Relaxed structures from a DFT study of the etch step (*O)3Si(NH2) + HCl(g) → (*O)2SiCl(NH2) + *OH (HCl breaking the Si-O back bond) on α-cristobalite SiO2(101) with 4.9 single silanols per nm²

They can include metastable forms, forms that only their symmetry keeps from distorting, and reference structures, such as a clean host or a free molecule. Many lattices were held, and may come from another functional. Learned potentials proposed many of the starting structures, and made any amorphous part.

A slab (1 Cl, 18 H, 1 N, 63 O and 32 Si atoms), relaxed in r2SCAN+rVV10 with the first 40 atoms held:
115
Lattice="12.8567 0 0 -2.0524 12.6918 0 0 0 22.5" pbc="T T F"
H 7.08 2.814 6
H 3.353 5.987 6
H -0.375 9.16 6
H 8.755 12.333 6
H 1.73 0.184 6.474
H 10.859 3.357 6.474
H 7.132 6.53 6.474
H 3.405 9.703 6.474
O 5.86 1.102 7.332
O 2.133 4.275 7.332
O 11.262 7.448 7.332
O 7.535 10.621 7.332
Si 6.589 2.542 7.355
Si 2.862 5.715 7.355
Si -0.866 8.888 7.355
Si 8.264 12.061 7.355
Si 2.254 0.295 7.843
O 9.267 0.518 7.774
Si 11.383 3.467 7.843
O 5.539 3.691 7.774
Si 7.656 6.64 7.843
O 1.812 6.864 7.774
Si 3.929 9.813 7.843
O 10.941 10.037 7.774
O 0 2.816 7.898
O 9.129 5.989 7.898
O 5.402 9.162 7.898
O 1.675 12.335 7.898
Si 5.232 0.017 8.345
O 2.383 1.84 8.29
Si 1.505 3.19 8.345
O 11.512 5.013 8.29
Si 10.634 6.363 8.345
O 7.785 8.186 8.29
Si 6.907 9.536 8.345
O 4.058 11.358 8.29
O 7.806 2.577 8.414
O 4.078 5.75 8.414
O 0.351 8.923 8.414
O 9.481 12.096 8.414
Si 9.113 1.723 8.836
Si 5.376 4.888 8.849
O 10.407 2.685 8.855
O 6.675 5.849 8.863
Si 1.65 8.06 8.852
O 2.951 9.021 8.869
Si 10.768 11.238 8.853
O -0.772 12.18 8.867
O 1.559 3.86 9.806
O 10.726 7.05 9.797
O 6.857 10.163 9.85
O 5.283 0.569 9.877
O 8.998 1.136 10.329
O 5.191 4.253 10.323
O 1.477 7.425 10.332
O 10.439 10.714 10.345
O 9.04 5.582 11.14
O 0.174 2.159 11.221
Si 10.001 6.874 11.214
O 1.635 11.65 11.197
Si 4.574 0.313 11.308
Si 0.92 3.594 11.254
Si 6.257 9.957 11.337
O 5.424 8.564 11.359
O 9.092 8.157 11.524
O 3.631 1.591 11.616
O -0.138 4.764 11.591
Si 9.51 1.609 11.783
Si 5.707 4.486 11.84
O 5.327 11.199 11.806
O 9.746 3.21 11.885
Si 1.895 7.66 11.878
O -0.462 10.163 11.926
Si 10.968 10.897 11.862
O 7.204 3.929 12.065
O 5.77 6.067 12.139
O 10.904 0.906 12.2
Si 8.73 4.422 12.225
O 3.38 7.129 12.216
O 1.906 9.242 12.195
Si 1.031 10.607 12.293
O -1.667 12.447 12.257
Si 12.482 1.172 12.39
O 2.105 3.636 12.356
O 11.121 6.74 12.373
Si 4.954 7.425 12.42
O 7.427 9.943 12.445
O 5.596 0.164 12.575
O 8.293 1.197 12.749
Si 3.397 2.735 12.737
Si -0.416 5.876 12.732
O 4.696 3.697 12.832
O 0.852 6.873 12.834
Si 8.768 9.127 12.775
O 9.972 10.194 12.922
Si 4.553 11.71 13.141
H 3.334 9.702 13.358
H 8.417 1.267 13.701
O 8.99 4.983 13.735
O -0.087 1.869 13.836
O 1.091 11.258 13.776
O 5.23 7.902 13.946
N 3.69 10.458 13.93
H 9.912 4.953 14.038
H 0.834 1.835 14.143
O -0.794 5.142 14.137
O 8.453 8.273 14.123
O 2.994 2.041 14.158
H 8.849 7.399 14.222
H 6.158 7.973 14.211
H 1.979 11.081 14.173
H 3.354 1.164 14.334
H -0.416 4.266 14.294
H 4.171 10.055 14.723
Cl 5.601 12.252 14.856

A slab (1 Cl, 18 H, 1 N, 63 O and 32 Si atoms), relaxed in r2SCAN+rVV10 with the first 40 atoms held:
115
Lattice="12.8567 0 0 -2.0524 12.6918 0 0 0 22.5" pbc="T T F"
H 7.08 2.814 6
H 3.353 5.987 6
H -0.375 9.16 6
H 8.755 12.333 6
H 1.73 0.184 6.474
H 10.859 3.357 6.474
H 7.132 6.53 6.474
H 3.405 9.703 6.474
O 5.86 1.102 7.332
O 2.133 4.275 7.332
O 11.262 7.448 7.332
O 7.535 10.621 7.332
Si 6.589 2.542 7.355
Si 2.862 5.715 7.355
Si -0.866 8.888 7.355
Si 8.264 12.061 7.355
Si 2.254 0.295 7.843
O 9.267 0.518 7.774
Si 11.383 3.467 7.843
O 5.539 3.691 7.774
Si 7.656 6.64 7.843
O 1.812 6.864 7.774
Si 3.929 9.813 7.843
O 10.941 10.037 7.774
O 0 2.816 7.898
O 9.129 5.989 7.898
O 5.402 9.162 7.898
O 1.675 12.335 7.898
Si 5.232 0.017 8.345
O 2.383 1.84 8.29
Si 1.505 3.19 8.345
O 11.512 5.013 8.29
Si 10.634 6.363 8.345
O 7.785 8.186 8.29
Si 6.907 9.536 8.345
O 4.058 11.358 8.29
O 7.806 2.577 8.414
O 4.078 5.75 8.414
O 0.351 8.923 8.414
O 9.481 12.096 8.414
Si 1.644 8.063 8.849
Si 9.105 1.72 8.857
O 10.409 2.674 8.866
Si 5.377 4.894 8.858
O 6.683 5.846 8.866
O 2.954 9.012 8.868
Si 10.784 11.24 8.852
O -0.773 12.197 8.866
O 5.264 0.669 9.814
O 1.537 3.828 9.825
O 10.682 7.001 9.821
O 6.915 10.139 9.85
O 1.371 7.485 10.33
O 8.912 1.163 10.364
O 5.183 4.349 10.371
O 10.615 10.669 10.355
O 0.086 2.137 11.215
O 9.223 5.304 11.201
Si 10.009 6.722 11.249
O 1.823 11.628 11.213
Si 4.614 0.379 11.256
Si 0.868 3.556 11.261
O 5.491 8.452 11.279
Si 6.272 9.869 11.309
O 3.556 1.552 11.598
O -0.162 4.749 11.606
O 8.981 7.923 11.576
O 5.257 11.069 11.686
Si 1.905 7.648 11.848
Si 9.387 1.354 11.903
Si 5.644 4.514 11.917
O 3.371 6.988 11.944
Si -1.754 10.874 11.888
O 10.865 0.75 12.131
O 7.134 3.933 12.133
O -0.276 10.284 12.143
O 9.497 2.916 12.315
O 2.065 9.202 12.257
O -1.669 12.434 12.291
O 5.792 0.439 12.359
Si 12.412 1.124 12.371
O 2.027 3.56 12.391
Si 8.68 4.306 12.366
O 5.729 6.061 12.389
O 11.153 6.743 12.39
Si 4.862 7.427 12.375
O 7.449 9.867 12.431
Si 1.287 10.613 12.372
Si 3.338 2.677 12.745
Si 8.806 9.044 12.728
O 4.616 3.664 12.836
Si -0.388 5.872 12.754
O 0.886 6.864 12.834
O 10.05 10.065 12.816
Si 5.026 12.235 12.791
O 8.351 0.551 12.851
O -0.223 1.839 13.822
O 8.904 5.067 13.799
O 4.827 8.18 13.805
O 1.565 11.313 13.815
H 8.736 7.292 14.129
H 2.505 11.294 14.096
H 0.679 1.784 14.172
O 2.99 1.944 14.158
H 9.799 4.994 14.167
O -0.747 5.147 14.167
O 8.653 8.26 14.164
H 3.3 1.035 14.266
H -0.411 4.252 14.301
N 4.621 11.481 14.27
H 4.935 10.523 14.393
H 5.402 7.974 14.555
H 4.761 11.992 15.132
H 7.609 8.605 15.404
Cl 6.659 8.732 16.321

A slab (1 Cl, 18 H, 1 N, 63 O and 32 Si atoms), relaxed in r2SCAN+rVV10 with the first 40 atoms held:
115
Lattice="12.8567 0 0 -2.0524 12.6918 0 0 0 22.5" pbc="T T F"
H 7.08 2.814 6
H 3.353 5.987 6
H -0.375 9.16 6
H 8.755 12.333 6
H 1.73 0.184 6.474
H 10.859 3.357 6.474
H 7.132 6.53 6.474
H 3.405 9.703 6.474
O 5.86 1.102 7.332
O 2.133 4.275 7.332
O 11.262 7.448 7.332
O 7.535 10.621 7.332
Si 6.589 2.542 7.355
Si 2.862 5.715 7.355
Si -0.866 8.888 7.355
Si 8.264 12.061 7.355
Si 2.254 0.295 7.843
O 9.267 0.518 7.774
Si 11.383 3.467 7.843
O 5.539 3.691 7.774
Si 7.656 6.64 7.843
O 1.812 6.864 7.774
Si 3.929 9.813 7.843
O 10.941 10.037 7.774
O 0 2.816 7.898
O 9.129 5.989 7.898
O 5.402 9.162 7.898
O 1.675 12.335 7.898
Si 5.232 0.017 8.345
O 2.383 1.84 8.29
Si 1.505 3.19 8.345
O 11.512 5.013 8.29
Si 10.634 6.363 8.345
O 7.785 8.186 8.29
Si 6.907 9.536 8.345
O 4.058 11.358 8.29
O 7.806 2.577 8.414
O 4.078 5.75 8.414
O 0.351 8.923 8.414
O 9.481 12.096 8.414
Si 5.371 4.891 8.845
Si 9.104 1.719 8.855
O 10.409 2.674 8.867
O 6.682 5.838 8.871
Si 1.654 8.066 8.854
O 2.955 9.022 8.864
Si 10.782 11.239 8.857
O -0.773 12.195 8.865
O 5.283 0.681 9.806
O 1.532 3.829 9.826
O 10.671 6.968 9.841
O 6.909 10.179 9.828
O 5.103 4.306 10.33
O 8.899 1.159 10.358
O 1.484 7.498 10.356
O 10.608 10.679 10.365
Si 4.62 0.395 11.238
O 1.806 11.66 11.185
O 0.104 2.16 11.256
Si 0.887 3.579 11.279
O 9.236 5.322 11.311
Si 10.041 6.729 11.305
O 5.561 8.444 11.254
Si 6.284 9.896 11.286
O 3.564 1.574 11.564
O -0.121 4.783 11.638
O 9.029 7.947 11.623
O 5.22 11.05 11.678
Si 5.656 4.465 11.835
Si 9.382 1.335 11.895
O 7.124 3.815 11.949
Si 1.976 7.712 11.888
Si -1.759 10.882 11.9
O 10.867 0.737 12.09
O 3.446 7.089 12.127
O -0.275 10.296 12.132
O 9.482 2.889 12.338
O 5.787 6.008 12.277
O 2.101 9.276 12.267
O -1.665 12.445 12.301
O 5.789 0.45 12.352
Si 12.4 1.127 12.38
O 2.074 3.581 12.386
Si 8.626 4.258 12.362
O 11.199 6.738 12.43
Si 5 7.419 12.386
O 7.474 9.945 12.381
Si 1.278 10.661 12.359
Si 3.356 2.669 12.734
O 8.359 0.509 12.837
O 4.673 3.633 12.846
Si -0.31 5.907 12.8
O 0.926 6.947 12.839
Si 8.789 9.081 12.755
O 10.063 10.075 12.848
Si 5.012 12.226 12.78
O 12.543 1.828 13.845
O 8.686 4.989 13.817
O 1.541 11.4 13.79
O 5.238 8.08 13.855
O 3.074 1.922 14.15
H 2.476 11.363 14.084
H 3.278 0.976 14.193
H 0.574 1.844 14.228
H 6.158 8.102 14.158
O 8.424 8.369 14.176
H 5.782 2.992 14.318
H 12.154 4.295 14.29
O -0.428 5.218 14.256
N 4.588 11.48 14.259
H 8.848 7.523 14.36
H 4.903 10.526 14.397
H 8.296 4.491 14.546
H 4.702 12.01 15.114
Cl 6.645 2.653 15.228

A slab (1 Cl, 18 H, 1 N, 63 O and 32 Si atoms), relaxed in r2SCAN+rVV10 with the first 40 atoms held:
115
Lattice="12.8567 0 0 -2.0524 12.6918 0 0 0 22.5" pbc="T T F"
H 7.08 2.814 6
H 3.353 5.987 6
H -0.375 9.16 6
H 8.755 12.333 6
H 1.73 0.184 6.474
H 10.859 3.357 6.474
H 7.132 6.53 6.474
H 3.405 9.703 6.474
O 5.86 1.102 7.332
O 2.133 4.275 7.332
O 11.262 7.448 7.332
O 7.535 10.621 7.332
Si 6.589 2.542 7.355
Si 2.862 5.715 7.355
Si -0.866 8.888 7.355
Si 8.264 12.061 7.355
Si 2.254 0.295 7.843
O 9.267 0.518 7.774
Si 11.383 3.467 7.843
O 5.539 3.691 7.774
Si 7.656 6.64 7.843
O 1.812 6.864 7.774
Si 3.929 9.813 7.843
O 10.941 10.037 7.774
O 0 2.816 7.898
O 9.129 5.989 7.898
O 5.402 9.162 7.898
O 1.675 12.335 7.898
Si 5.232 0.017 8.345
O 2.383 1.84 8.29
Si 1.505 3.19 8.345
O 11.512 5.013 8.29
Si 10.634 6.363 8.345
O 7.785 8.186 8.29
Si 6.907 9.536 8.345
O 4.058 11.358 8.29
O 7.806 2.577 8.414
O 4.078 5.75 8.414
O 0.351 8.923 8.414
O 9.481 12.096 8.414
Si 9.106 1.719 8.854
O 10.409 2.676 8.865
Si 5.378 4.892 8.85
O 6.681 5.848 8.867
Si 1.651 8.064 8.854
O 2.953 9.02 8.866
Si 10.782 11.238 8.857
O -0.774 12.196 8.865
O 5.244 0.674 9.814
O 1.529 3.841 9.818
O 10.659 7.005 9.823
O 6.9 10.183 9.825
O 5.186 4.309 10.35
O 1.462 7.473 10.347
O 8.916 1.152 10.356
O 10.609 10.671 10.362
O 0.079 2.18 11.24
O 9.176 5.36 11.234
Si 4.583 0.434 11.261
Si 0.852 3.603 11.257
Si 9.975 6.772 11.26
O 5.455 8.528 11.259
Si 6.237 9.95 11.276
O 1.757 11.703 11.252
O 3.55 1.638 11.587
O -0.172 4.806 11.584
O 8.966 7.989 11.58
O 5.214 11.147 11.637
Si 9.385 1.371 11.893
Si 5.664 4.535 11.877
Si 1.925 7.698 11.885
Si 11.073 10.887 11.903
O 10.86 0.771 12.144
O 7.13 3.927 12.161
O 3.394 7.085 12.152
O 2.05 9.266 12.232
O -0.309 10.297 12.178
O 9.508 2.941 12.261
O 5.768 6.097 12.25
O -1.682 12.455 12.278
O 5.762 0.506 12.363
Si 12.407 1.147 12.383
O 2.023 3.645 12.378
Si 8.681 4.319 12.381
O 11.129 6.785 12.394
Si 4.939 7.478 12.388
O 7.418 9.974 12.383
Si 1.248 10.659 12.397
Si 3.322 2.756 12.735
Si -0.404 5.92 12.742
Si 8.735 9.105 12.736
O 8.334 0.591 12.84
O 4.635 3.717 12.844
O 0.865 6.919 12.832
O 10.011 10.095 12.836
Si 4.998 12.291 12.773
O -0.218 1.851 13.837
O 8.91 5.016 13.837
O 5.173 8.13 13.86
O 1.539 11.312 13.854
O 8.376 8.367 14.144
H 2.485 11.314 14.107
H 0.682 1.783 14.188
O 2.955 2.066 14.161
H 9.812 4.963 14.186
O -0.751 5.18 14.151
H 6.091 8.137 14.171
N 4.596 11.496 14.23
H 5.845 2.821 14.305
H -0.399 4.291 14.285
H 8.746 7.489 14.295
H 4.927 10.543 14.345
H 3.453 1.29 14.444
H 4.694 12.009 15.097
Cl 6.295 2.218 15.353

A slab (1 Cl, 18 H, 1 N, 63 O and 32 Si atoms), relaxed in r2SCAN+rVV10 with the first 40 atoms held:
115
Lattice="12.8567 0 0 -2.0524 12.6918 0 0 0 22.5" pbc="T T F"
H 7.08 2.814 6
H 3.353 5.987 6
H -0.375 9.16 6
H 8.755 12.333 6
H 1.73 0.184 6.474
H 10.859 3.357 6.474
H 7.132 6.53 6.474
H 3.405 9.703 6.474
O 5.86 1.102 7.332
O 2.133 4.275 7.332
O 11.262 7.448 7.332
O 7.535 10.621 7.332
Si 6.589 2.542 7.355
Si 2.862 5.715 7.355
Si -0.866 8.888 7.355
Si 8.264 12.061 7.355
Si 2.254 0.295 7.843
O 9.267 0.518 7.774
Si 11.383 3.467 7.843
O 5.539 3.691 7.774
Si 7.656 6.64 7.843
O 1.812 6.864 7.774
Si 3.929 9.813 7.843
O 10.941 10.037 7.774
O 0 2.816 7.898
O 9.129 5.989 7.898
O 5.402 9.162 7.898
O 1.675 12.335 7.898
Si 5.232 0.017 8.345
O 2.383 1.84 8.29
Si 1.505 3.19 8.345
O 11.512 5.013 8.29
Si 10.634 6.363 8.345
O 7.785 8.186 8.29
Si 6.907 9.536 8.345
O 4.058 11.358 8.29
O 7.806 2.577 8.414
O 4.078 5.75 8.414
O 0.351 8.923 8.414
O 9.481 12.096 8.414
Si 5.382 4.894 8.848
Si 9.106 1.719 8.853
O 10.407 2.677 8.865
O 6.68 5.852 8.865
Si 1.651 8.063 8.851
O 2.952 9.021 8.865
Si 10.782 11.238 8.855
O -0.775 12.197 8.864
O 5.223 0.676 9.817
O 1.523 3.838 9.821
O 10.645 6.999 9.827
O 6.906 10.192 9.82
O 5.224 4.307 10.347
O 1.463 7.459 10.337
O 8.919 1.14 10.35
O 10.61 10.662 10.356
O 0.028 2.208 11.237
Si 4.567 0.473 11.276
Si 0.826 3.618 11.253
O 9.127 5.398 11.263
Si 9.954 6.795 11.265
O 5.424 8.573 11.25
Si 6.228 9.98 11.266
O 1.73 11.75 11.292
O 3.561 1.696 11.609
O -0.184 4.84 11.564
O 8.964 8.03 11.576
O 5.217 11.192 11.61
Si 9.381 1.381 11.885
Si 5.662 4.574 11.881
Si 1.925 7.709 11.871
Si 11.073 10.899 11.895
O 10.848 0.775 12.163
O 9.498 2.958 12.216
O 7.11 3.94 12.244
O 5.794 6.146 12.2
O 3.392 7.095 12.152
O 2.051 9.283 12.179
O -0.318 10.298 12.184
O -1.679 12.474 12.236
O 5.761 0.536 12.365
Si 12.398 1.154 12.379
O 1.973 3.643 12.394
Si 8.675 4.331 12.402
O 11.11 6.802 12.399
Si 4.935 7.505 12.373
O 7.399 9.998 12.383
Si 1.24 10.664 12.405
Si -0.412 5.946 12.729
Si 8.725 9.143 12.733
O 8.319 0.63 12.846
Si 3.317 2.821 12.753
O 4.587 3.825 12.83
O 0.856 6.947 12.823
O 9.999 10.133 12.836
Si 4.992 12.314 12.764
O -0.208 1.83 13.841
O 8.944 4.97 13.874
O 5.174 8.143 13.851
O 1.526 11.245 13.888
H 6.48 2.689 14.104
O -0.758 5.204 14.139
O 8.363 8.412 14.145
H 2.474 11.297 14.125
H 0.689 1.743 14.195
O 2.985 2.161 14.199
H 9.864 4.945 14.179
H 6.091 8.141 14.163
N 4.604 11.499 14.213
H -0.333 4.357 14.316
H 4.93 10.543 14.31
H 8.816 7.59 14.359
H 3.697 1.714 14.67
H 4.714 11.998 15.086
Cl 6.306 2.216 15.289

A slab (1 Cl, 18 H, 1 N, 63 O and 32 Si atoms), relaxed in r2SCAN+rVV10 with the first 40 atoms held:
115
Lattice="12.8567 0 0 -2.0524 12.6918 0 0 0 22.5" pbc="T T F"
H 7.08 2.814 6
H 3.353 5.987 6
H -0.375 9.16 6
H 8.755 12.333 6
H 1.73 0.184 6.474
H 10.859 3.357 6.474
H 7.132 6.53 6.474
H 3.405 9.703 6.474
O 5.86 1.102 7.332
O 2.133 4.275 7.332
O 11.262 7.448 7.332
O 7.535 10.621 7.332
Si 6.589 2.542 7.355
Si 2.862 5.715 7.355
Si -0.866 8.888 7.355
Si 8.264 12.061 7.355
Si 2.254 0.295 7.843
O 9.267 0.518 7.774
Si 11.383 3.467 7.843
O 5.539 3.691 7.774
Si 7.656 6.64 7.843
O 1.812 6.864 7.774
Si 3.929 9.813 7.843
O 10.941 10.037 7.774
O 0 2.816 7.898
O 9.129 5.989 7.898
O 5.402 9.162 7.898
O 1.675 12.335 7.898
Si 5.232 0.017 8.345
O 2.383 1.84 8.29
Si 1.505 3.19 8.345
O 11.512 5.013 8.29
Si 10.634 6.363 8.345
O 7.785 8.186 8.29
Si 6.907 9.536 8.345
O 4.058 11.358 8.29
O 7.806 2.577 8.414
O 4.078 5.75 8.414
O 0.351 8.923 8.414
O 9.481 12.096 8.414
Si 5.383 4.896 8.842
Si 9.103 1.717 8.853
O 10.406 2.669 8.867
O 6.68 5.853 8.861
Si 1.651 8.065 8.854
O 2.953 9.022 8.862
Si 10.78 11.238 8.853
O -0.772 12.193 8.864
O 5.254 0.644 9.837
O 1.521 3.836 9.825
O 10.643 7.038 9.811
O 6.968 10.16 9.821
O 5.229 4.291 10.329
O 1.463 7.479 10.347
O 8.882 1.118 10.354
O 10.581 10.678 10.353
H 5.422 12.074 10.834
Si 9.933 6.913 11.249
Si 6.213 10.056 11.247
Si 4.56 0.552 11.294
O -0.039 2.284 11.257
Si 0.814 3.66 11.26
O 9.038 5.564 11.26
O 5.381 8.676 11.351
O 5.182 11.299 11.358
O 1.744 11.832 11.418
O 3.531 1.79 11.503
O -0.163 4.916 11.544
O 8.988 8.182 11.549
Si 9.365 1.512 11.865
Si 5.666 4.619 11.85
Si 1.918 7.751 11.882
Si 11.048 10.96 11.882
O 9.552 3.11 11.99
O 5.788 6.2 12.109
O -0.345 10.348 12.138
O 10.793 0.844 12.19
O 7.115 3.991 12.222
O 3.376 7.126 12.17
O 2.03 9.329 12.179
O -1.709 12.543 12.186
Si 8.673 4.419 12.343
O 5.709 0.755 12.403
Si 12.355 1.207 12.382
O 1.943 3.649 12.424
O 11.091 6.865 12.382
Si 4.92 7.535 12.408
O 7.364 10.114 12.385
Si 1.203 10.691 12.441
Si 3.329 2.861 12.715
Si -0.43 6.011 12.71
Si 8.694 9.264 12.727
O 4.575 3.899 12.8
O 0.833 7.011 12.836
O 8.274 0.967 12.916
O 9.972 10.247 12.86
Si 6.81 0.744 13.567
O -0.245 1.845 13.86
O 8.983 4.935 13.852
O 5.132 8.032 13.932
O 1.344 11.185 13.975
H 9.919 4.964 14.109
O -0.804 5.252 14.107
O 8.33 8.509 14.123
H 0.629 1.694 14.243
O 3.151 2.138 14.154
H 6.035 8.242 14.206
H -0.341 4.431 14.31
H 6.335 2.869 14.427
H 8.869 7.76 14.397
H 2.231 11.203 14.355
H 3.98 1.883 14.591
Cl 4.754 11.65 14.567
N 6.314 1.898 14.72
H 6.69 1.815 15.655

A slab (1 Cl, 18 H, 1 N, 63 O and 32 Si atoms), relaxed in r2SCAN+rVV10 with the first 40 atoms held:
115
Lattice="12.8567 0 0 -2.0524 12.6918 0 0 0 22.5" pbc="T T F"
H 7.08 2.814 6
H 3.353 5.987 6
H -0.375 9.16 6
H 8.755 12.333 6
H 1.73 0.184 6.474
H 10.859 3.357 6.474
H 7.132 6.53 6.474
H 3.405 9.703 6.474
O 5.86 1.102 7.332
O 2.133 4.275 7.332
O 11.262 7.448 7.332
O 7.535 10.621 7.332
Si 6.589 2.542 7.355
Si 2.862 5.715 7.355
Si -0.866 8.888 7.355
Si 8.264 12.061 7.355
Si 2.254 0.295 7.843
O 9.267 0.518 7.774
Si 11.383 3.467 7.843
O 5.539 3.691 7.774
Si 7.656 6.64 7.843
O 1.812 6.864 7.774
Si 3.929 9.813 7.843
O 10.941 10.037 7.774
O 0 2.816 7.898
O 9.129 5.989 7.898
O 5.402 9.162 7.898
O 1.675 12.335 7.898
Si 5.232 0.017 8.345
O 2.383 1.84 8.29
Si 1.505 3.19 8.345
O 11.512 5.013 8.29
Si 10.634 6.363 8.345
O 7.785 8.186 8.29
Si 6.907 9.536 8.345
O 4.058 11.358 8.29
O 7.806 2.577 8.414
O 4.078 5.75 8.414
O 0.351 8.923 8.414
O 9.481 12.096 8.414
Si 5.383 4.895 8.841
Si 9.101 1.716 8.852
O 10.407 2.667 8.867
O 6.679 5.853 8.861
Si 1.651 8.068 8.862
O 2.955 9.021 8.862
Si 10.776 11.239 8.851
O -0.771 12.188 8.865
O 5.294 0.631 9.836
O 1.531 3.809 9.84
O 10.65 7.036 9.811
O 6.972 10.153 9.823
O 8.868 1.118 10.35
O 5.227 4.286 10.326
O 1.461 7.532 10.375
O 10.528 10.698 10.35
H 5.432 12.055 10.821
O 9.047 5.535 11.237
Si 9.942 6.885 11.247
Si 4.589 0.511 11.281
O -0.026 2.227 11.251
Si 0.834 3.599 11.279
Si 6.226 10.045 11.254
O 5.394 8.664 11.361
O 5.202 11.292 11.366
O 1.752 11.798 11.377
O 3.552 1.75 11.46
O -0.136 4.855 11.581
O 8.99 8.144 11.561
Si 5.664 4.605 11.849
Si 9.357 1.499 11.86
Si 1.906 7.765 11.924
Si 11.034 10.931 11.871
O 9.565 3.094 11.999
O -0.351 10.306 12.021
O 5.771 6.182 12.119
O 10.781 0.806 12.157
O 7.117 3.98 12.214
O 3.371 7.145 12.182
O -1.712 12.504 12.246
Si 8.677 4.403 12.333
O 1.991 9.326 12.321
O 5.707 0.699 12.417
Si 12.336 1.169 12.38
O 11.101 6.818 12.374
Si 4.921 7.531 12.422
O 7.384 10.097 12.385
Si 1.166 10.706 12.43
O 1.953 3.538 12.459
Si 3.368 2.786 12.7
Si -0.423 5.968 12.725
Si 8.699 9.229 12.735
O 4.577 3.864 12.792
O 8.265 0.977 12.916
O 0.834 6.972 12.85
O 9.989 10.199 12.867
Si 6.816 0.694 13.58
O 8.979 4.941 13.837
O 12.541 1.842 13.854
O 5.146 8.016 13.945
O 1.261 11.284 13.938
O 3.313 1.965 14.108
H 9.913 4.964 14.101
O -0.812 5.22 14.125
O 8.326 8.479 14.131
H 1.158 12.233 14.075
H 6.048 8.238 14.214
H 0.52 1.662 14.298
H -0.39 4.372 14.307
H 6.399 2.84 14.424
H 8.825 7.694 14.379
H 4.194 1.896 14.534
Cl 4.828 11.633 14.593
N 6.291 1.873 14.713
H 6.633 1.767 15.66

A slab (1 Cl, 18 H, 1 N, 63 O and 32 Si atoms), relaxed in r2SCAN+rVV10 with the first 40 atoms held:
115
Lattice="12.8567 0 0 -2.0524 12.6918 0 0 0 22.5" pbc="T T F"
H 7.08 2.814 6
H 3.353 5.987 6
H -0.375 9.16 6
H 8.755 12.333 6
H 1.73 0.184 6.474
H 10.859 3.357 6.474
H 7.132 6.53 6.474
H 3.405 9.703 6.474
O 5.86 1.102 7.332
O 2.133 4.275 7.332
O 11.262 7.448 7.332
O 7.535 10.621 7.332
Si 6.589 2.542 7.355
Si 2.862 5.715 7.355
Si -0.866 8.888 7.355
Si 8.264 12.061 7.355
Si 2.254 0.295 7.843
O 9.267 0.518 7.774
Si 11.383 3.467 7.843
O 5.539 3.691 7.774
Si 7.656 6.64 7.843
O 1.812 6.864 7.774
Si 3.929 9.813 7.843
O 10.941 10.037 7.774
O 0 2.816 7.898
O 9.129 5.989 7.898
O 5.402 9.162 7.898
O 1.675 12.335 7.898
Si 5.232 0.017 8.345
O 2.383 1.84 8.29
Si 1.505 3.19 8.345
O 11.512 5.013 8.29
Si 10.634 6.363 8.345
O 7.785 8.186 8.29
Si 6.907 9.536 8.345
O 4.058 11.358 8.29
O 7.806 2.577 8.414
O 4.078 5.75 8.414
O 0.351 8.923 8.414
O 9.481 12.096 8.414
Si 5.383 4.895 8.843
Si 10.779 11.239 8.85
Si 9.103 1.715 8.858
O 10.405 2.673 8.862
O 6.68 5.852 8.864
Si 1.65 8.065 8.853
O 2.953 9.024 8.872
O -0.77 12.191 8.867
O 5.228 0.648 9.833
O 1.53 3.821 9.832
O 10.65 7.025 9.817
O 6.938 10.167 9.822
O 5.216 4.293 10.332
O 1.457 7.48 10.346
O 10.576 10.668 10.345
O 8.911 1.136 10.357
Si 6.215 9.92 11.244
Si 4.591 0.497 11.303
O 0.007 2.215 11.254
Si 0.838 3.604 11.27
O 9.101 5.476 11.254
Si 9.959 6.85 11.26
O 5.535 8.444 11.253
O 1.885 11.713 11.432
H 4.161 10.679 11.505
O 5.059 11.031 11.475
O 3.483 1.654 11.556
O -0.152 4.844 11.573
O 8.987 8.094 11.58
Si 9.397 1.443 11.871
Si 5.692 4.51 11.859
Si 1.947 7.689 11.877
Si 11.07 10.911 11.869
O 9.609 3.035 12.086
O 3.414 7.056 12.099
O -0.309 10.291 12.066
O 10.831 0.764 12.165
O 7.158 3.882 12.152
O 2.08 9.263 12.229
O -1.666 12.482 12.219
Si 8.701 4.344 12.342
O 5.809 6.06 12.256
O 5.739 0.729 12.402
Si 12.383 1.145 12.381
O 1.977 3.596 12.426
O 11.127 6.819 12.383
Si 4.962 7.429 12.384
O 7.379 10.061 12.361
Si 1.222 10.622 12.444
Si 3.33 2.764 12.739
Si -0.404 5.954 12.727
Si 8.707 9.212 12.727
O 4.624 3.738 12.793
O 0.875 6.941 12.835
O 10.003 10.178 12.843
O 8.32 0.86 12.92
Si 6.848 0.699 13.56
O 8.932 4.917 13.849
O -0.236 1.8 13.856
O 5.1 8.071 13.862
O 1.286 11.139 13.974
O -0.773 5.218 14.135
O 8.334 8.496 14.141
O 3.133 2.086 14.199
H 9.853 4.929 14.15
H 5.991 8.285 14.171
H 0.627 1.638 14.258
H -0.337 4.379 14.325
H 6.38 2.834 14.408
H 8.826 7.71 14.398
H 2.156 11.209 14.385
H 3.957 1.84 14.646
Cl 4.718 11.618 14.591
N 6.377 1.867 14.711
H 6.78 1.797 15.636
